Relaxed surfaces of OsN3Ca3 (Cmcm)

Miller indices refer to the conventional cell with roughly a = 8.6 Å, b = 10.2 Å, c = 5.0 Å. A slab's termination, or an adsorbate's site, needn't be the most stable one. Unless it was free, the lattice is the bulk crystal's, which may come from another functional.

A (010) slab (12 Ca, 12 N and 4 Os atoms), relaxed in r2SCAN:
28
Lattice="4.9897 0 0 0 8.5142 0 0 0 23.1328" pbc="T T F"
Ca 1.247 0 7.475
N 3.742 0 7.735
Ca 3.742 2.371 7.725
Ca 3.742 6.143 7.725
N 1.247 2.482 7.77
N 1.247 6.032 7.77
Os 1.247 4.257 8.383
Os 3.742 0 9.647
N 3.742 1.778 10.268
N 1.247 4.257 10.293
N 3.742 6.736 10.268
Ca 1.247 1.817 10.369
Ca 1.247 6.698 10.369
Ca 3.742 4.257 10.483
Ca 1.247 4.257 12.65
Ca 3.742 1.817 12.764
N 3.742 4.257 12.84
Ca 3.742 6.698 12.764
N 1.247 1.778 12.865
N 1.247 6.736 12.865
Os 1.247 0 13.486
Os 3.742 4.257 14.75
N 1.247 0 15.398
Ca 1.247 2.371 15.408
N 3.742 2.482 15.364
N 3.742 6.032 15.364
Ca 1.247 6.143 15.408
Ca 3.742 0 15.658

A (010) slab (12 Ca, 12 N and 4 Os atoms), relaxed in r2SCAN:
28
Lattice="4.9897 0 0 0 8.5142 0 0 0 24.0924" pbc="T T F"
Os 3.742 0 7.999
Ca 1.247 1.926 8.119
Ca 3.742 4.257 8.05
Ca 1.247 6.588 8.119
N 3.742 1.795 8.214
N 1.247 4.257 8.244
N 3.742 6.72 8.214
Ca 1.247 4.257 10.469
Ca 3.742 1.791 10.611
Ca 3.742 6.724 10.611
N 1.247 1.703 10.735
N 1.247 6.811 10.735
N 3.742 4.257 10.769
Os 1.247 0 11.488
Os 3.742 4.257 12.604
N 1.247 0 13.323
N 3.742 2.554 13.356
N 3.742 5.96 13.356
Ca 1.247 2.467 13.48
Ca 1.247 6.048 13.48
Ca 3.742 0 13.622
N 3.742 0 15.847
N 1.247 2.463 15.877
N 1.247 6.052 15.877
Ca 1.247 0 16.041
Ca 3.742 2.331 15.973
Ca 3.742 6.183 15.973
Os 1.247 4.257 16.092

A (001) slab (18 Ca, 18 N and 6 Os atoms), relaxed in r2SCAN:
42
Lattice="6.6804 0 0 -1.2548 6.5615 0 0 0 27.4942" pbc="T T F"
Ca 2.112 0.677 7.509
N 0.063 2.162 7.524
N 3.698 2.466 7.546
Ca 1.906 3.948 7.491
Ca 5.157 4.36 7.509
N 3.314 6.093 7.524
Os 5.186 1.236 7.624
N 2.088 0.537 9.973
Ca 0.233 2.155 10.042
Ca 3.571 2.571 10.004
N 1.738 4.087 9.956
N 5.29 4.41 9.973
Os 0.258 5.311 9.99
Ca 3.352 5.928 10.042
Ca 2.081 0.626 12.49
Os 5.166 1.252 12.52
N 0.129 2.156 12.508
N 3.691 2.472 12.51
Ca 1.869 3.979 12.491
Ca 5.202 4.4 12.49
N 3.332 6.03 12.508
N 2.094 0.532 14.986
Ca 0.224 2.161 15.004
Ca 3.557 2.583 15.003
N 1.735 4.09 14.984
N 5.297 4.405 14.986
Os 0.26 5.309 14.974
Ca 3.345 5.936 15.004
Ca 2.073 0.634 17.452
Os 5.168 1.251 17.504
N 0.135 2.151 17.521
N 3.688 2.475 17.538
Ca 1.855 3.99 17.49
Ca 5.193 4.406 17.452
N 3.338 6.024 17.521
N 1.728 4.095 19.949
Os 0.24 5.326 19.87
N 2.111 0.468 19.971
Ca 0.268 2.201 19.985
Ca 3.52 2.614 20.003
N 5.362 4.4 19.971
Ca 3.314 5.885 19.985
